Relaxed structures from a DFT study of a Si vacancy near the interface of pseudomorphic Si0.5Ge0.5 on Si(001)

They can include metastable forms and reference structures, such as a clean host or a free molecule. Learned potentials proposed many of the starting structures, and made any amorphous part.

A periodic cell (Ge60Si179), relaxed in r2SCAN:
239
Lattice="12.174 0 0 0 12.174 0 0 0 33.1968" pbc="T T T"
Ge 7.902 0.6 0.705
Si 11.584 1.823 0.687
Si 3.041 3.03 0.743
Si 6.668 4.271 0.683
Ge 10.34 5.478 0.677
Ge 1.832 6.676 0.723
Si 5.463 7.968 0.699
Ge 9.112 9.166 0.713
Ge 0.625 10.317 0.711
Si 4.264 11.576 0.738
Ge 0.02 0.028 2.122
Si 3.648 1.215 2.122
Ge 7.242 2.46 2.12
Ge 10.989 3.637 2.108
Si 2.409 4.826 2.122
Ge 6.069 6.116 2.066
Ge 9.778 7.323 2.14
Si 1.226 8.504 2.132
Si 4.89 9.767 2.107
Si 8.475 10.968 2.138
Si 1.856 0.628 3.524
Si 5.435 1.806 3.53
Ge 9.116 3.06 3.528
Si 0.617 4.272 3.526
Ge 4.221 5.49 3.511
Ge 7.891 6.742 3.538
Si 11.629 7.894 3.522
Ge 3.053 9.159 3.517
Si 6.675 10.374 3.523
Ge 10.311 11.571 3.517
Si 6.071 0.012 4.91
Ge 1.216 2.447 4.949
Si 0.014 6.081 4.891
Si 3.637 7.319 4.915
Si 7.276 8.575 4.91
Ge 10.984 9.714 4.912
Si 2.46 11.016 4.908
Ge 9.715 1.234 4.993
Ge 4.851 3.636 4.954
Ge 8.488 4.889 4.976
Si 7.842 0.64 6.329
Ge 1.826 6.677 6.32
Ge 5.461 7.923 6.304
Ge 9.113 9.108 6.331
Ge 0.637 10.434 6.333
Si 4.252 11.616 6.285
Si 11.564 1.844 6.374
Si 3.022 3.082 6.377
Si 6.672 4.243 6.363
Ge 10.386 5.505 6.354
Ge 3.643 1.239 7.748
Si 7.254 2.438 7.72
Si 10.994 3.66 7.73
Ge 1.176 8.538 7.742
Ge 4.831 9.799 7.71
Ge 8.542 11.013 7.72
Si 12.173 0.061 7.768
Si 2.448 4.878 7.767
Ge 6.07 6.073 7.769
Si 9.708 7.301 7.772
Si 5.471 1.892 9.144
Ge 9.127 3.05 9.065
Si 7.908 6.718 9.138
Ge 6.686 10.406 9.139
Si 10.383 11.569 9.127
Si 1.795 0.652 9.153
Ge 0.618 4.276 9.187
Si 4.229 5.482 9.171
Ge 11.506 7.929 9.206
Ge 3.002 9.171 9.178
Ge 9.76 1.217 10.512
Si 4.82 3.668 10.54
Ge 8.518 4.888 10.524
Si 2.345 11.019 10.517
Ge 6.087 0.092 10.573
Si 1.259 2.438 10.59
Si 0.024 6.115 10.603
Ge 3.641 7.308 10.607
Ge 7.295 8.542 10.556
Si 10.884 9.789 10.572
Si 7.962 0.667 11.942
Ge 6.651 4.264 11.946
Ge 4.16 11.611 11.902
Ge 11.592 1.831 11.982
Si 3.054 3.062 11.975
Ge 10.355 5.514 11.978
Si 1.816 6.678 12.014
Si 5.479 7.965 11.972
Si 9.078 9.236 11.97
Ge 0.549 10.401 11.961
Si 3.648 1.234 13.347
Si 7.349 2.442 13.33
Si 12.112 0.01 13.424
Ge 10.966 3.67 13.442
Si 2.443 4.858 13.383
Ge 6.072 6.152 13.377
Ge 9.659 7.391 13.362
Ge 1.217 8.545 13.386
Ge 4.879 9.819 13.367
Si 8.485 11.056 13.352
Ge 5.597 1.569 14.702
Si 4.283 5.431 14.745
Ge 1.821 0.602 14.752
Si 9.058 3.144 14.775
Si 0.662 4.26 14.805
Si 7.842 6.848 14.802
Ge 11.51 7.974 14.799
Ge 6.562 10.865 14.79
Si 10.261 11.626 14.775
Ge 3.086 9.115 14.85
Si 4.996 3.582 16.063
Ge 9.494 1.261 16.201
Ge 1.243 2.419 16.24
Si 8.485 4.989 16.152
Ge 0.004 6.086 16.183
Si 3.661 7.219 16.189
Ge 7.163 8.775 16.161
Si 10.823 9.799 16.162
Ge 2.373 10.975 16.299
Si 3.271 2.977 17.495
Si 6.711 4.326 17.547
Si 10.312 5.504 17.548
Si 0.457 10.287 17.538
Si 11.468 1.801 17.567
Si 1.861 6.643 17.571
Si 5.381 8.01 17.57
Si 9.034 9.231 17.563
Si 7.528 0.794 17.68
Si 4.885 1.305 18.207
Si 3.535 11.658 18.305
Si 11.015 3.687 18.904
Si 2.559 4.794 18.883
Si 6.083 6.166 18.895
Si 9.7 7.355 18.889
Si 1.186 8.479 18.912
Si 8.348 11.051 18.902
Si 12.059 12.111 18.899
Si 4.718 9.75 19.046
Si 7.484 2.643 19.062
Si 1.895 0.328 20.059
Si 0.713 4.206 20.218
Si 5.665 1.891 20.327
Si 4.306 5.475 20.278
Si 7.913 6.714 20.274
Si 11.54 7.88 20.266
Si 6.621 10.333 20.314
Si 10.236 11.57 20.262
Si 9.296 3.143 20.375
Si 2.964 9.01 20.378
Si 1.349 2.292 21.46
Si 4.89 3.657 21.641
Si 0.025 6.032 21.603
Si 10.913 9.726 21.612
Si 6.102 0.004 21.665
Si 9.758 1.221 21.659
Si 8.552 4.925 21.681
Si 3.635 7.218 21.695
Si 7.283 8.513 21.652
Si 2.39 10.872 21.672
Si 11.666 1.768 22.918
Si 7.931 0.601 23.023
Si 3.05 2.998 22.95
Si 6.718 4.255 23.004
Si 10.391 5.48 23.015
Si 1.802 6.641 23.023
Si 5.469 7.888 23.013
Si 9.12 9.111 23.005
Si 0.557 10.317 23.012
Si 4.243 11.554 22.985
Si 11.009 3.605 24.308
Si 2.422 4.807 24.349
Si 3.655 1.202 24.351
Si 7.317 2.427 24.368
Si 6.094 6.069 24.371
Si 9.763 7.298 24.374
Si 1.2 8.491 24.36
Si 4.866 9.731 24.351
Si 8.534 10.942 24.371
Si 0.007 12.157 24.364
Si 1.833 0.595 25.72
Si 5.482 1.813 25.714
Si 9.171 3.018 25.694
Si 0.61 4.229 25.724
Si 4.255 5.445 25.705
Si 7.929 6.676 25.721
Si 11.569 7.905 25.747
Si 3.037 9.118 25.706
Si 6.695 10.334 25.715
Si 10.355 11.559 25.731
Si 9.745 1.207 27.089
Si 1.22 2.415 27.089
Si 4.873 3.633 27.079
Si 8.547 4.843 27.068
Si 0.002 6.065 27.085
Si 3.645 7.283 27.059
Si 7.309 8.507 27.075
Si 10.965 9.738 27.097
Si 2.439 10.943 27.076
Si 6.088 12.161 27.076
Si 7.909 0.602 28.44
Si 3.048 3.034 28.444
Si 6.709 4.241 28.43
Si 10.352 5.464 28.448
Si 1.829 6.687 28.44
Si 5.474 7.892 28.422
Si 9.127 9.127 28.444
Si 0.619 10.349 28.447
Si 4.262 11.555 28.436
Si 11.571 1.815 28.452
Si 3.652 1.207 29.802
Si 7.3 2.421 29.809
Si 10.962 3.641 29.812
Si 2.443 4.865 29.803
Si 6.087 6.07 29.788
Si 9.733 7.296 29.801
Si 1.222 8.521 29.8
Si 4.87 9.721 29.784
Si 8.519 10.955 29.806
Si 0.014 12.17 29.814
Si 1.839 0.605 31.181
Si 5.466 1.824 31.172
Si 9.129 3.033 31.165
Si 0.622 4.253 31.165
Si 4.266 5.475 31.169
Si 7.899 6.692 31.159
Si 11.561 7.916 31.15
Si 3.052 9.129 31.16
Si 6.682 10.344 31.155
Si 10.353 11.569 31.159
Si 9.763 1.219 32.528
Si 1.236 2.435 32.543
Si 4.846 3.647 32.543
Si 8.483 4.854 32.511
Si 0.005 6.091 32.494
Si 3.672 7.315 32.525
Si 7.278 8.521 32.517
Si 10.954 9.744 32.507
Si 2.473 10.955 32.535
Si 6.055 12.161 32.521

A periodic cell (Ge60Si179, charge +1, net moment 1 μB), relaxed in r2SCAN:
239
Lattice="12.174 0 0 0 12.174 0 0 0 33.1968" pbc="T T T"
Ge 7.906 0.599 0.7
Si 11.587 1.821 0.683
Si 3.043 3.025 0.739
Si 6.671 4.268 0.681
Ge 10.342 5.474 0.674
Ge 1.832 6.674 0.723
Si 5.463 7.968 0.697
Ge 9.114 9.166 0.709
Ge 0.626 10.315 0.708
Si 4.266 11.575 0.735
Ge 0.022 0.025 2.12
Si 3.65 1.211 2.121
Ge 7.245 2.457 2.117
Ge 10.993 3.633 2.106
Si 2.413 4.822 2.117
Ge 6.072 6.113 2.061
Ge 9.781 7.321 2.135
Si 1.226 8.502 2.129
Si 4.891 9.765 2.105
Si 8.477 10.966 2.135
Si 1.861 0.616 3.521
Si 5.442 1.795 3.526
Ge 9.124 3.047 3.524
Si 0.625 4.26 3.522
Ge 4.228 5.479 3.506
Ge 7.898 6.732 3.532
Si 11.633 7.884 3.519
Ge 3.056 9.15 3.513
Si 6.68 10.366 3.519
Ge 10.316 11.562 3.513
Si 6.078 0.002 4.91
Ge 1.222 2.434 4.947
Si 0.021 6.07 4.887
Si 3.643 7.308 4.908
Si 7.283 8.566 4.905
Ge 10.988 9.704 4.91
Si 2.464 11.003 4.909
Ge 9.721 1.22 4.994
Ge 4.858 3.625 4.951
Ge 8.495 4.878 4.971
Si 7.851 0.621 6.332
Ge 10.397 5.484 6.348
Ge 1.838 6.661 6.314
Ge 5.47 7.908 6.294
Ge 9.122 9.09 6.328
Ge 0.643 10.415 6.333
Si 4.261 11.599 6.283
Si 11.573 1.824 6.373
Si 3.033 3.062 6.371
Si 6.684 4.224 6.357
Ge 3.653 1.221 7.748
Si 7.267 2.422 7.724
Si 11 3.639 7.729
Ge 1.188 8.518 7.74
Ge 4.842 9.779 7.707
Ge 8.547 10.99 7.727
Si 0.005 0.041 7.771
Si 2.456 4.858 7.758
Ge 6.079 6.057 7.757
Si 9.722 7.28 7.767
Si 5.485 1.867 9.143
Ge 9.14 3.029 9.076
Si 7.921 6.688 9.125
Ge 6.695 10.371 9.146
Si 10.39 11.546 9.132
Si 1.807 0.627 9.152
Ge 0.629 4.25 9.177
Si 4.243 5.455 9.154
Ge 11.522 7.9 9.204
Ge 3.019 9.147 9.176
Ge 9.771 1.194 10.527
Si 4.834 3.649 10.531
Ge 8.521 4.871 10.531
Si 2.365 10.994 10.516
Ge 6.104 0.065 10.573
Si 1.269 2.416 10.583
Si 0.035 6.081 10.599
Ge 3.654 7.274 10.594
Ge 7.311 8.496 10.558
Si 10.904 9.761 10.569
Ge 4.182 11.585 11.906
Si 7.969 0.636 11.959
Ge 11.615 1.805 11.988
Si 3.067 3.046 11.957
Ge 6.658 4.229 11.952
Ge 10.363 5.491 11.977
Si 1.833 6.642 11.999
Si 5.5 7.887 11.964
Si 9.102 9.191 11.962
Ge 0.573 10.37 11.957
Si 3.662 1.228 13.331
Si 7.329 2.405 13.35
Ge 4.905 9.754 13.322
Si 8.533 11.014 13.343
Ge 10.94 3.639 13.437
Si 2.44 4.826 13.377
Ge 6.057 6.084 13.418
Ge 9.688 7.367 13.376
Ge 1.237 8.504 13.368
Si 12.155 12.156 13.424
Ge 5.585 1.514 14.735
Ge 1.869 0.585 14.755
Si 9.045 3.078 14.789
Si 0.632 4.254 14.772
Si 4.254 5.343 14.797
Si 7.87 6.782 14.794
Ge 11.548 7.969 14.813
Ge 3.122 9.07 14.803
Ge 6.607 10.756 14.757
Si 10.312 11.587 14.77
Si 4.9 3.465 16.148
Ge 9.46 1.164 16.199
Ge 1.155 2.415 16.193
Si 8.468 4.924 16.158
Ge 0.01 6.071 16.187
Si 3.702 7.198 16.188
Ge 7.275 8.722 16.154
Si 11.009 9.838 16.189
Ge 2.72 11.013 16.241
Si 6.666 4.235 17.524
Si 10.303 5.465 17.542
Si 0.718 10.401 17.546
Si 7.469 0.467 17.601
Si 11.425 1.788 17.556
Si 3.059 3.004 17.558
Si 1.866 6.691 17.565
Si 5.485 7.928 17.553
Si 9.175 9.197 17.557
Si 4.72 11.707 17.613
Si 12.168 0.008 18.909
Si 3.703 1.212 18.94
Si 7.252 2.418 18.921
Si 10.916 3.642 18.908
Si 2.453 4.852 18.908
Si 6.09 6.081 18.894
Si 9.736 7.319 18.887
Si 1.24 8.538 18.897
Si 4.913 9.756 18.934
Si 8.476 10.967 18.94
Si 0.603 4.25 20.248
Si 11.571 7.918 20.248
Si 1.834 0.609 20.262
Si 5.466 1.87 20.34
Si 9.108 3.02 20.271
Si 4.267 5.489 20.274
Si 7.918 6.69 20.26
Si 3.05 9.162 20.268
Si 6.713 10.303 20.338
Si 10.337 11.577 20.269
Si 6.087 0 21.647
Si 9.737 1.216 21.643
Si 1.222 2.44 21.623
Si 8.515 4.863 21.625
Si 0.002 6.086 21.611
Si 3.657 7.322 21.624
Si 10.946 9.735 21.619
Si 2.427 10.967 21.64
Si 4.863 3.691 21.678
Si 7.315 8.483 21.672
Si 7.914 0.604 23.007
Si 11.571 1.829 22.992
Si 3.03 3.059 23.006
Si 6.703 4.276 23.015
Si 10.351 5.474 22.98
Si 1.825 6.704 22.98
Si 5.473 7.905 23.011
Si 9.143 9.118 23.008
Si 0.596 10.351 22.99
Si 4.256 11.573 23.002
Si 1.211 8.524 24.349
Si 12.168 0.003 24.356
Si 3.646 1.227 24.358
Si 7.307 2.437 24.362
Si 10.958 3.657 24.353
Si 2.424 4.884 24.36
Si 6.085 6.09 24.379
Si 9.748 7.293 24.361
Si 4.865 9.742 24.358
Si 8.523 10.95 24.362
Si 1.822 0.615 25.716
Si 5.476 1.83 25.718
Si 9.135 3.045 25.72
Si 0.603 4.272 25.721
Si 4.254 5.477 25.725
Si 7.919 6.697 25.727
Si 11.568 7.912 25.723
Si 3.038 9.133 25.713
Si 6.694 10.346 25.719
Si 10.346 11.567 25.722
Si 6.084 0.002 27.076
Si 9.739 1.22 27.084
Si 1.215 2.443 27.077
Si 4.867 3.652 27.083
Si 8.522 4.868 27.085
Si 12.171 6.093 27.091
Si 3.644 7.308 27.078
Si 7.304 8.524 27.083
Si 10.954 9.741 27.082
Si 2.431 10.961 27.073
Si 7.907 0.611 28.439
Si 11.568 1.831 28.442
Si 3.042 3.047 28.442
Si 6.695 4.258 28.444
Si 10.345 5.48 28.448
Si 1.825 6.702 28.447
Si 5.473 7.909 28.435
Si 9.127 9.136 28.445
Si 0.61 10.355 28.437
Si 4.258 11.567 28.435
Si 0.01 0.007 29.802
Si 3.648 1.219 29.799
Si 7.296 2.43 29.808
Si 10.958 3.654 29.807
Si 2.438 4.876 29.804
Si 6.078 6.085 29.8
Si 9.728 7.307 29.805
Si 1.216 8.535 29.802
Si 4.866 9.738 29.789
Si 8.517 10.966 29.805
Si 1.836 0.607 31.174
Si 5.464 1.829 31.17
Si 9.129 3.039 31.161
Si 0.619 4.256 31.162
Si 4.26 5.481 31.175
Si 7.897 6.699 31.163
Si 11.559 7.922 31.152
Si 3.049 9.136 31.161
Si 6.683 10.352 31.155
Si 10.354 11.576 31.153
Si 9.764 1.224 32.525
Si 1.235 2.437 32.538
Si 4.845 3.649 32.542
Si 8.483 4.857 32.509
Si 0.005 6.094 32.492
Si 3.667 7.321 32.526
Si 7.276 8.527 32.517
Si 10.953 9.751 32.504
Si 2.471 10.961 32.534
Si 6.054 12.167 32.52

A periodic cell (Ge60Si179, charge +2), relaxed in r2SCAN:
239
Lattice="12.174 0 0 0 12.174 0 0 0 33.1968" pbc="T T T"
Ge 7.907 0.597 0.698
Si 11.589 1.819 0.681
Si 3.045 3.023 0.738
Si 6.672 4.266 0.679
Ge 10.343 5.472 0.671
Ge 1.833 6.673 0.72
Si 5.462 7.966 0.695
Ge 9.114 9.165 0.707
Ge 0.626 10.314 0.705
Si 4.266 11.573 0.734
Ge 0.022 0.026 2.12
Si 3.651 1.21 2.12
Ge 7.245 2.457 2.117
Ge 10.994 3.633 2.106
Si 2.413 4.822 2.116
Ge 6.071 6.112 2.06
Ge 9.78 7.321 2.134
Si 1.225 8.502 2.128
Si 4.89 9.764 2.104
Si 8.476 10.966 2.135
Si 1.863 0.614 3.52
Si 5.444 1.792 3.526
Ge 9.127 3.043 3.522
Si 0.628 4.258 3.522
Ge 4.229 5.477 3.505
Ge 7.899 6.728 3.53
Si 11.633 7.881 3.517
Ge 3.056 9.147 3.511
Si 6.68 10.363 3.518
Ge 10.317 11.559 3.51
Si 6.078 0 4.912
Ge 1.224 2.432 4.948
Si 0.021 6.068 4.889
Si 3.642 7.306 4.908
Si 7.282 8.563 4.906
Ge 10.987 9.702 4.91
Si 2.464 11.001 4.91
Ge 9.722 1.219 4.997
Ge 4.859 3.623 4.951
Ge 8.494 4.876 4.972
Si 7.853 0.618 6.333
Ge 10.399 5.478 6.35
Ge 1.839 6.657 6.317
Ge 5.47 7.904 6.295
Ge 9.122 9.085 6.328
Ge 0.644 10.411 6.333
Si 4.262 11.596 6.282
Si 11.577 1.819 6.374
Si 3.036 3.058 6.372
Si 6.686 4.221 6.359
Si 7.268 2.42 7.728
Si 11.001 3.634 7.734
Ge 1.188 8.515 7.743
Ge 4.841 9.776 7.709
Ge 8.547 10.987 7.73
Si 0.006 0.036 7.774
Ge 3.654 1.217 7.751
Si 2.457 4.855 7.762
Ge 6.078 6.055 7.761
Si 9.72 7.275 7.77
Si 5.486 1.862 9.145
Ge 9.141 3.025 9.08
Si 7.92 6.684 9.13
Ge 6.695 10.366 9.146
Si 10.391 11.542 9.134
Si 1.809 0.623 9.155
Ge 0.632 4.245 9.181
Si 4.245 5.451 9.159
Ge 11.523 7.897 9.206
Ge 3.021 9.143 9.178
Ge 9.77 1.19 10.533
Si 4.833 3.643 10.537
Ge 8.52 4.866 10.538
Si 2.366 10.99 10.521
Ge 6.103 0.06 10.576
Si 1.269 2.411 10.586
Si 0.034 6.077 10.6
Ge 3.652 7.271 10.598
Ge 7.311 8.495 10.562
Si 10.903 9.759 10.572
Ge 4.184 11.582 11.91
Si 7.965 0.631 11.964
Ge 11.615 1.802 11.99
Si 3.068 3.043 11.963
Ge 6.656 4.224 11.959
Ge 10.365 5.488 11.979
Si 1.832 6.639 12
Si 5.501 7.885 11.968
Si 9.102 9.189 11.966
Ge 0.573 10.367 11.958
Si 3.658 1.222 13.337
Ge 4.899 9.751 13.328
Si 7.331 2.4 13.357
Ge 10.943 3.637 13.438
Si 2.439 4.824 13.38
Ge 6.057 6.082 13.42
Ge 9.688 7.364 13.377
Ge 1.233 8.5 13.368
Si 8.533 11.012 13.35
Si 12.155 12.153 13.424
Ge 5.574 1.534 14.744
Ge 1.864 0.585 14.758
Si 9.05 3.077 14.79
Si 0.633 4.255 14.774
Si 4.252 5.351 14.797
Si 7.873 6.775 14.793
Ge 11.548 7.966 14.814
Ge 3.116 9.068 14.804
Ge 6.611 10.733 14.766
Si 10.315 11.585 14.771
Ge 9.473 1.168 16.197
Ge 1.157 2.417 16.194
Si 4.897 3.477 16.151
Si 8.47 4.922 16.159
Ge 0.009 6.07 16.188
Si 3.699 7.199 16.189
Ge 7.278 8.709 16.158
Si 11.008 9.835 16.189
Ge 2.71 11.009 16.24
Si 6.667 4.24 17.525
Si 10.305 5.466 17.544
Si 0.713 10.4 17.548
Si 7.486 0.476 17.592
Si 11.431 1.792 17.559
Si 3.058 3.011 17.558
Si 1.865 6.694 17.566
Si 5.485 7.927 17.552
Si 9.178 9.195 17.557
Si 4.71 11.707 17.599
Si 12.169 0.01 18.909
Si 3.705 1.217 18.933
Si 7.253 2.422 18.918
Si 10.918 3.645 18.909
Si 2.451 4.857 18.909
Si 6.09 6.083 18.895
Si 9.737 7.319 18.887
Si 1.239 8.54 18.897
Si 4.916 9.76 18.927
Si 8.478 10.969 18.934
Si 0.604 4.254 20.249
Si 11.572 7.921 20.249
Si 1.836 0.61 20.259
Si 5.468 1.871 20.335
Si 9.109 3.023 20.27
Si 4.268 5.492 20.273
Si 7.92 6.693 20.259
Si 3.051 9.167 20.263
Si 6.714 10.31 20.334
Si 10.338 11.58 20.268
Si 6.088 0.004 21.646
Si 9.736 1.219 21.642
Si 1.223 2.443 21.621
Si 8.514 4.866 21.624
Si 0.002 6.089 21.611
Si 3.658 7.326 21.621
Si 10.945 9.738 21.617
Si 2.428 10.971 21.637
Si 4.862 3.693 21.674
Si 7.315 8.488 21.669
Si 7.914 0.608 23.006
Si 11.572 1.831 22.99
Si 3.031 3.061 23.004
Si 6.703 4.278 23.013
Si 10.351 5.477 22.979
Si 1.826 6.708 22.978
Si 5.474 7.909 23.009
Si 9.143 9.122 23.006
Si 0.597 10.355 22.988
Si 4.257 11.576 23
Si 1.209 8.528 24.347
Si 12.167 0.006 24.354
Si 3.646 1.23 24.357
Si 7.306 2.44 24.361
Si 10.957 3.659 24.351
Si 2.424 4.888 24.358
Si 6.084 6.094 24.376
Si 9.746 7.297 24.359
Si 4.864 9.746 24.357
Si 8.522 10.954 24.361
Si 1.822 0.617 25.715
Si 5.476 1.833 25.717
Si 9.135 3.048 25.718
Si 0.603 4.275 25.719
Si 4.255 5.48 25.724
Si 7.918 6.7 25.725
Si 11.568 7.915 25.721
Si 3.037 9.136 25.712
Si 6.693 10.349 25.718
Si 10.346 11.57 25.721
Si 6.082 0.005 27.075
Si 9.738 1.224 27.083
Si 1.213 2.447 27.076
Si 4.866 3.655 27.082
Si 8.521 4.871 27.084
Si 12.169 6.096 27.089
Si 3.642 7.311 27.076
Si 7.301 8.527 27.082
Si 10.952 9.744 27.081
Si 2.429 10.965 27.072
Si 7.907 0.614 28.438
Si 11.568 1.833 28.441
Si 3.042 3.048 28.44
Si 6.694 4.26 28.443
Si 10.345 5.482 28.447
Si 1.825 6.704 28.446
Si 5.473 7.911 28.434
Si 9.126 9.137 28.444
Si 0.609 10.356 28.436
Si 4.257 11.569 28.434
Si 0.008 0.01 29.801
Si 3.646 1.222 29.798
Si 7.295 2.433 29.807
Si 10.957 3.656 29.806
Si 2.437 4.878 29.802
Si 6.076 6.087 29.799
Si 9.726 7.309 29.804
Si 1.214 8.537 29.801
Si 4.864 9.74 29.788
Si 8.515 10.968 29.803
Si 1.836 0.607 31.172
Si 5.464 1.83 31.168
Si 9.13 3.039 31.16
Si 0.619 4.256 31.161
Si 4.259 5.481 31.173
Si 7.896 6.699 31.161
Si 11.559 7.922 31.15
Si 3.048 9.136 31.159
Si 6.683 10.353 31.154
Si 10.354 11.577 31.151
Si 9.763 1.226 32.524
Si 1.235 2.438 32.537
Si 4.843 3.65 32.541
Si 8.481 4.859 32.508
Si 0.004 6.096 32.491
Si 3.666 7.322 32.524
Si 7.274 8.528 32.516
Si 10.952 9.753 32.503
Si 2.471 10.962 32.533
Si 6.053 12.169 32.519
